Relaxed crystal structures

YBi2SbTe6 (P4/mmm), relaxed in r2SCAN+rVV10:
{"group": "P4/mmm", "cell": {"a": 4.346, "c": 19.195}, "sites": [["Y", "1a", 0, 0, 0], ["Bi", "2h", 0.5, 0.5, 0.202], ["Sb", "1d", 0.5, 0.5, 0.5], ["Te", "1b", 0, 0, 0.5], ["Te", "1c", 0.5, 0.5, 0], ["Te", "2g", 0, 0, 0.1607], ["Te", "2h", 0.5, 0.5, 0.3443]]}

YBi2SbTe6 (R3m), relaxed in r2SCAN+rVV10:
{"group": "R3m", "cell": {"a": 4.356, "c": 62.541}, "sites": [["Te", "3a", 0, 0, 0], ["Y", "3a", 0, 0, 0.6924], ["Te", "3a", 0, 0, 0.3902], ["Bi", "3a", 0, 0, 0.0913], ["Te", "3a", 0, 0, 0.7851], ["Te", "3a", 0, 0, 0.4986], ["Sb", "3a", 0, 0, 0.192], ["Te", "3a", 0, 0, 0.8892], ["Bi", "3a", 0, 0, 0.5895], ["Te", "3a", 0, 0, 0.2837]]}

YBi2SbTe6 (C2/m), relaxed in r2SCAN+rVV10:
{"group": "C2/m", "cell": {"a": 7.534, "b": 13.033, "c": 14.381, "beta": 100.08}, "sites": [["Y", "4g", 0, 0.3329, 0], ["Te", "4i", 0.701, 0, 0.1262], ["Te", "8j", 0.7093, 0.3335, 0.1247], ["Sb", "4i", 0.4254, 0, 0.2759], ["Bi", "8j", 0.4197, 0.3316, 0.2689], ["Te", "4i", 0.1369, 0, 0.3925], ["Te", "8j", 0.1255, 0.3369, 0.3904]]}

YBi2SbTe6 (Pm), relaxed in r2SCAN+rVV10:
{"group": "Pm", "cell": {"a": 7.572, "b": 4.345, "c": 10.801, "beta": 103.46}, "sites": [["Te", "1a", 0, 0, 0], ["Te", "1b", 0.4957, 0.5, -0.0004], ["Y", "1a", 0.3864, 0, 0.1765], ["Bi", "1b", 0.9053, 0.5, 0.2049], ["Sb", "1a", 0.5922, 0, 0.7918], ["Bi", "1b", 0.1068, 0.5, 0.8114], ["Te", "1a", 0.7728, 0, 0.3549], ["Te", "1b", 0.2897, 0.5, 0.347], ["Te", "1a", 0.2189, 0, 0.6422], ["Te", "1b", 0.7073, 0.5, 0.642]]}

YBi2SbTe6 (P21/m), relaxed in r2SCAN+rVV10:
{"group": "P2_1/m", "cell": {"a": 12.278, "b": 4.277, "c": 12.442, "beta": 91.57}, "sites": [["Bi", "2e", 0.5152, 0.25, 0.1677], ["Y", "2e", 0.6772, 0.75, 0.5045], ["Te", "2e", 0.6338, 0.75, 0.0524], ["Te", "2e", 0.7169, 0.25, 0.324], ["Te", "2e", 0.4536, 0.75, 0.371], ["Bi", "2e", -0.0278, 0.25, 0.319], ["Sb", "2e", 0.1548, 0.75, 0.0677], ["Te", "2e", 0.1244, 0.75, 0.4455], ["Te", "2e", 0.2163, 0.25, 0.2165], ["Te", "2e", 0.9349, 0.75, 0.1305]]}

YBi2SbTe6 (F222), relaxed in r2SCAN+rVV10:
{"group": "F222", "cell": {"a": 12.441, "b": 8.736, "c": 26.28}, "sites": [["Y", "8g", 0, 0, 0.081], ["Sb", "8h", 0.25, 0.25, 0.1699], ["Bi", "8g", 0, 0, 0.24], ["Bi", "8h", 0.25, 0.25, 0.0106], ["Te", "8f", 0, 0.2526, 0], ["Te", "8i", 0.25, -0.0022, 0.25], ["Te", "16k", 0.0026, 0.2532, 0.164], ["Te", "16k", 0.249, -0.0027, 0.0874]]}

YBi2SbTe6 (P21/m), relaxed in r2SCAN+rVV10:
{"group": "P2_1/m", "cell": {"a": 7.597, "b": 4.337, "c": 21.205, "beta": 96.68}, "sites": [["Te", "2e", 0.2459, 0.25, -0.001], ["Y", "2e", 0.9514, 0.25, 0.0866], ["Sb", "2e", 0.4452, 0.75, 0.1046], ["Te", "2e", 0.643, 0.25, 0.1744], ["Te", "2e", 0.1398, 0.75, 0.172], ["Te", "2e", 0.3555, 0.25, 0.321], ["Te", "2e", 0.8556, 0.75, 0.3201], ["Bi", "2e", 0.0508, 0.25, 0.4024], ["Bi", "2e", 0.5491, 0.75, 0.4025], ["Te", "2e", 0.7505, 0.25, 0.5004]]}

YBi2SbTe6 (C2/m), relaxed in r2SCAN+rVV10:
{"group": "C2/m", "cell": {"a": 7.531, "b": 13.09, "c": 56.095, "beta": 92.59}, "sites": [["Te", "2a", 0, 0, 0], ["Te", "4g", 0, 0.3295, 0], ["Y", "8j", 0.6782, 0.3355, 0.0315], ["Te", "4i", 0.3541, 0, 0.063], ["Te", "8j", 0.3557, 0.3305, 0.0629], ["Y", "8j", 0.0337, 0.3348, 0.0941], ["Te", "4i", 0.7068, 0, 0.1261], ["Te", "8j", 0.7138, 0.329, 0.1264], ["Sb", "4i", 0.3893, 0, 0.1621], ["Sb", "8j", 0.3865, 0.3316, 0.1618], ["Te", "4i", 0.0668, 0, 0.1918], ["Te", "8j", 0.0647, 0.3334, 0.1909], ["Te", "4i", 0.7507, 0, 0.2448], ["Te", "8j", 0.7509, 0.3332, 0.2448], ["Bi", "4i", 0.4277, 0, 0.2757], ["Bi", "8j", 0.4274, 0.3331, 0.2757], ["Te", "4i", 0.1056, 0, 0.3124], ["Te", "8j", 0.1064, 0.3337, 0.3124], ["Bi", "4i", 0.7849, 0, 0.3493], ["Bi", "8j", 0.7845, 0.3334, 0.349], ["Te", "4i", 0.4598, 0, 0.38], ["Te", "8j", 0.4622, 0.3327, 0.38], ["Te", "4i", 0.1356, 0, 0.4336], ["Te", "8j", 0.1499, 0.3382, 0.4334], ["Sb", "4i", 0.82, 0, 0.4632], ["Bi", "8j", 0.8227, 0.3325, 0.4642], ["Te", "2d", 0, 0.5, 0.5], ["Te", "4h", 0, 0.1652, 0.5]]}

YBi2SbTe6 (C2/m), relaxed in r2SCAN+rVV10:
{"group": "C2/m", "cell": {"a": 15.075, "b": 8.749, "c": 10.822, "beta": 103.3}, "sites": [["Te", "4i", 0.2476, 0, -0.0007], ["Te", "4g", 0, 0.2468, 0], ["Y", "4i", 0.9472, 0, 0.1727], ["Sb", "4i", 0.4517, 0, 0.2099], ["Bi", "8j", 0.1994, 0.2465, 0.196], ["Te", "4i", 0.1383, 0, 0.3534], ["Te", "4i", 0.6401, 0, 0.3585], ["Te", "8j", 0.3959, 0.2519, 0.3503]]}

YBi2SbTe6 (R-3m), relaxed in r2SCAN+rVV10:
{"group": "R-3m", "cell": {"a": 4.355, "c": 125.659}, "sites": [["Te", "3a", 0, 0, 0], ["Y", "6c", 0, 0, 0.3492], ["Te", "6c", 0, 0, 0.6952], ["Te", "6c", 0, 0, 0.0542], ["Bi", "6c", 0, 0, 0.4012], ["Te", "6c", 0, 0, 0.751], ["Bi", "6c", 0, 0, 0.1007], ["Te", "6c", 0, 0, 0.4478], ["Te", "6c", 0, 0, 0.8046], ["Sb", "6c", 0, 0, 0.1512], ["Te", "3b", 0, 0, 0.5]]}

YBi2SbTe6 (C2/m), relaxed in r2SCAN+rVV10:
{"group": "C2/m", "cell": {"a": 22.798, "b": 4.332, "c": 14.53, "beta": 100.65}, "sites": [["Y", "4i", 0.4615, 0, 0.1231], ["Bi", "4i", 0.0517, 0, 0.3711], ["Sb", "4i", 0.6401, 0, 0.6176], ["Bi", "4i", 0.2127, 0, 0.8719], ["Te", "2a", 0, 0, 0], ["Te", "4i", 0.5871, 0, 0.2458], ["Te", "4i", 0.175, 0, 0.5012], ["Te", "4i", 0.7541, 0, 0.7419], ["Te", "4i", 0.335, 0, 0.0005], ["Te", "4i", 0.9183, 0, 0.2455], ["Te", "2d", 0, 0.5, 0.5]]}

YBi2SbTe6 (Pm), relaxed in r2SCAN+rVV10:
{"group": "Pm", "cell": {"a": 7.577, "b": 4.34, "c": 21.191, "beta": 96.72}, "sites": [["Te", "1a", 0.246, 0, 0], ["Te", "1b", 0.7588, 0.5, 0.0029], ["Y", "1a", 0.9545, 0, 0.0906], ["Y", "1b", 0.0502, 0.5, 0.9121], ["Bi", "1b", 0.4517, 0.5, 0.107], ["Bi", "1a", 0.553, 0, 0.8956], ["Te", "1a", 0.6559, 0, 0.1803], ["Te", "1b", 0.3488, 0.5, 0.8224], ["Te", "1b", 0.1355, 0.5, 0.1762], ["Te", "1a", 0.8693, 0, 0.8266], ["Te", "1a", 0.3589, 0, 0.3256], ["Te", "1b", 0.8599, 0.5, 0.3253], ["Sb", "1a", 0.0535, 0, 0.4041], ["Sb", "1b", 0.5508, 0.5, 0.4037], ["Te", "1a", 0.7506, 0, 0.4966], ["Te", "1b", 0.2504, 0.5, 0.4963], ["Bi", "1a", 0.4515, 0, 0.5946], ["Bi", "1b", 0.949, 0.5, 0.5941], ["Te", "1a", 0.1444, 0, 0.6768], ["Te", "1b", 0.6453, 0.5, 0.6766]]}

YBi2SbTe6 (P21/m), relaxed in r2SCAN+rVV10:
{"group": "P2_1/m", "cell": {"a": 7.599, "b": 4.336, "c": 63.103, "beta": 89.79}, "sites": [["Te", "2e", 0.2457, 0.25, -0.0004], ["Y", "2e", 0.9227, 0.25, 0.0289], ["Sb", "2e", 0.4115, 0.75, 0.0349], ["Te", "2e", 0.5852, 0.25, 0.058], ["Te", "2e", 0.0829, 0.75, 0.0575], ["Te", "2e", 0.2468, 0.25, 0.1076], ["Te", "2e", 0.7493, 0.75, 0.1081], ["Sb", "2e", 0.4206, 0.75, 0.1308], ["Y", "2e", 0.9094, 0.25, 0.1367], ["Te", "2e", 0.5863, 0.25, 0.166], ["Te", "2e", 0.0781, 0.75, 0.1653], ["Y", "2e", 0.7546, 0.75, 0.1946], ["Sb", "2e", 0.2424, 0.25, 0.2006], ["Te", "2e", 0.4167, 0.75, 0.2239], ["Te", "2e", 0.9147, 0.25, 0.2231], ["Te", "2e", 0.5802, 0.25, 0.2725], ["Te", "2e", 0.0796, 0.75, 0.2728], ["Bi", "2e", 0.2463, 0.25, 0.3], ["Bi", "2e", 0.7474, 0.75, 0.3], ["Te", "2e", 0.9143, 0.25, 0.3325], ["Te", "2e", 0.4146, 0.75, 0.3326], ["Bi", "2e", 0.5817, 0.25, 0.3651], ["Bi", "2e", 0.0823, 0.75, 0.3651], ["Te", "2e", 0.2489, 0.25, 0.3925], ["Te", "2e", 0.7491, 0.75, 0.3924], ["Te", "2e", 0.9154, 0.25, 0.4401], ["Te", "2e", 0.4155, 0.75, 0.4401], ["Bi", "2e", 0.5825, 0.25, 0.4675], ["Bi", "2e", 0.0824, 0.75, 0.4675], ["Te", "2e", 0.25, 0.25, 0.5]]}

YBi2SbTe6 (P2/m), relaxed in r2SCAN+rVV10:
{"group": "P2/m", "cell": {"a": 7.561, "b": 4.343, "c": 21.215, "beta": 96.77}, "sites": [["Te", "1a", 0, 0, 0], ["Te", "1e", 0.5, 0.5, 0], ["Y", "2m", 0.7012, 0, 0.0885], ["Sb", "2n", 0.1932, 0.5, 0.1007], ["Te", "2m", 0.3931, 0, 0.1729], ["Te", "2n", 0.8893, 0.5, 0.1711], ["Te", "2m", 0.1057, 0, 0.3209], ["Te", "2n", 0.6058, 0.5, 0.3198], ["Bi", "2m", 0.8002, 0, 0.4022], ["Bi", "2n", 0.2999, 0.5, 0.4025], ["Te", "1g", 0.5, 0, 0.5], ["Te", "1f", 0, 0.5, 0.5]]}

YBi2SbTe6 (P21/c), relaxed in r2SCAN+rVV10:
{"group": "P2_1/c", "cell": {"a": 21.281, "b": 8.724, "c": 7.529, "beta": 96.81}, "sites": [["Te", "4e", 0.0017, 0.1231, 0.2451], ["Y", "4e", 0.088, 0.126, 0.9401], ["Sb", "4e", 0.1018, 0.6234, 0.9442], ["Te", "4e", 0.1708, 0.1242, 0.6328], ["Te", "4e", 0.1739, 0.624, 0.6409], ["Te", "4e", 0.3208, 0.1255, 0.3558], ["Te", "4e", 0.321, 0.6243, 0.3587], ["Bi", "4e", 0.4028, 0.125, 0.0512], ["Bi", "4e", 0.4025, 0.6252, 0.0508], ["Te", "4e", 0.5005, 0.1249, 0.7496]]}

YBi2SbTe6 (C2/m), relaxed in r2SCAN+rVV10:
{"group": "C2/m", "cell": {"a": 24.577, "b": 4.34, "c": 15.143, "beta": 121.09}, "sites": [["Y", "4i", 0.1568, 0, 0.1324], ["Bi", "4i", 0.3482, 0, 0.1202], ["Bi", "4i", 0.348, 0, 0.6277], ["Sb", "4i", 0.1523, 0, 0.6237], ["Te", "4i", 0.0725, 0, 0.4006], ["Te", "4i", 0.0722, 0, 0.8923], ["Te", "4i", 0.2478, 0, 0.3697], ["Te", "4i", 0.2549, 0, 0.8751], ["Te", "4i", 0.4243, 0, 0.36], ["Te", "4i", 0.4267, 0, 0.8566]]}
